Relaxed crystal structures

Fe8Co3Rh5 (Pm-3m), relaxed in r2SCAN:
{"group": "Pm-3m", "cell": {"a": 5.889}, "sites": [["Rh", "1a", 0, 0, 0], ["Fe", "8g", 0.2468, 0.2468, 0.2468], ["Rh", "1b", 0.5, 0.5, 0.5], ["Rh", "3c", 0, 0.5, 0.5], ["Co", "3d", 0.5, 0, 0]]}

Fe11Co3Rh2 (Pm-3m), relaxed in r2SCAN:
{"group": "Pm-3m", "cell": {"a": 5.771}, "sites": [["Rh", "1a", 0, 0, 0], ["Fe", "8g", 0.2496, 0.2496, 0.2496], ["Rh", "1b", 0.5, 0.5, 0.5], ["Fe", "3c", 0, 0.5, 0.5], ["Co", "3d", 0.5, 0, 0]]}

Fe11Co3Pt2 (Pm-3m), relaxed in r2SCAN:
{"group": "Pm-3m", "cell": {"a": 5.819}, "sites": [["Pt", "1a", 0, 0, 0], ["Fe", "8g", 0.2499, 0.2499, 0.2499], ["Pt", "1b", 0.5, 0.5, 0.5], ["Fe", "3c", 0, 0.5, 0.5], ["Co", "3d", 0.5, 0, 0]]}

Fe11Co3Pd2 (Pm-3m), relaxed in r2SCAN:
{"group": "Pm-3m", "cell": {"a": 5.801}, "sites": [["Pd", "1a", 0, 0, 0], ["Fe", "8g", 0.2498, 0.2498, 0.2498], ["Pd", "1b", 0.5, 0.5, 0.5], ["Fe", "3c", 0, 0.5, 0.5], ["Co", "3d", 0.5, 0, 0]]}

Fe11Co3Ir2 (Pm-3m), relaxed in r2SCAN:
{"group": "Pm-3m", "cell": {"a": 5.784}, "sites": [["Ir", "1a", 0, 0, 0], ["Fe", "8g", 0.2496, 0.2496, 0.2496], ["Ir", "1b", 0.5, 0.5, 0.5], ["Fe", "3c", 0, 0.5, 0.5], ["Co", "3d", 0.5, 0, 0]]}

Fe11Co3Sn2 (Pm-3m), relaxed in r2SCAN:
{"group": "Pm-3m", "cell": {"a": 5.901}, "sites": [["Sn", "1a", 0, 0, 0], ["Fe", "8g", 0.2493, 0.2493, 0.2493], ["Sn", "1b", 0.5, 0.5, 0.5], ["Fe", "3c", 0, 0.5, 0.5], ["Co", "3d", 0.5, 0, 0]]}

Fe11Co3Ir2 (P4/mmm), relaxed in r2SCAN:
{"group": "P4/mmm", "cell": {"a": 5.794, "c": 5.768}, "sites": [["Fe", "1a", 0, 0, 0], ["Co", "1b", 0, 0, 0.5], ["Fe", "1c", 0.5, 0.5, 0], ["Fe", "1d", 0.5, 0.5, 0.5], ["Ir", "2e", 0, 0.5, 0.5], ["Co", "2f", 0, 0.5, 0], ["Fe", "8r", 0.2486, 0.2486, 0.2418]]}
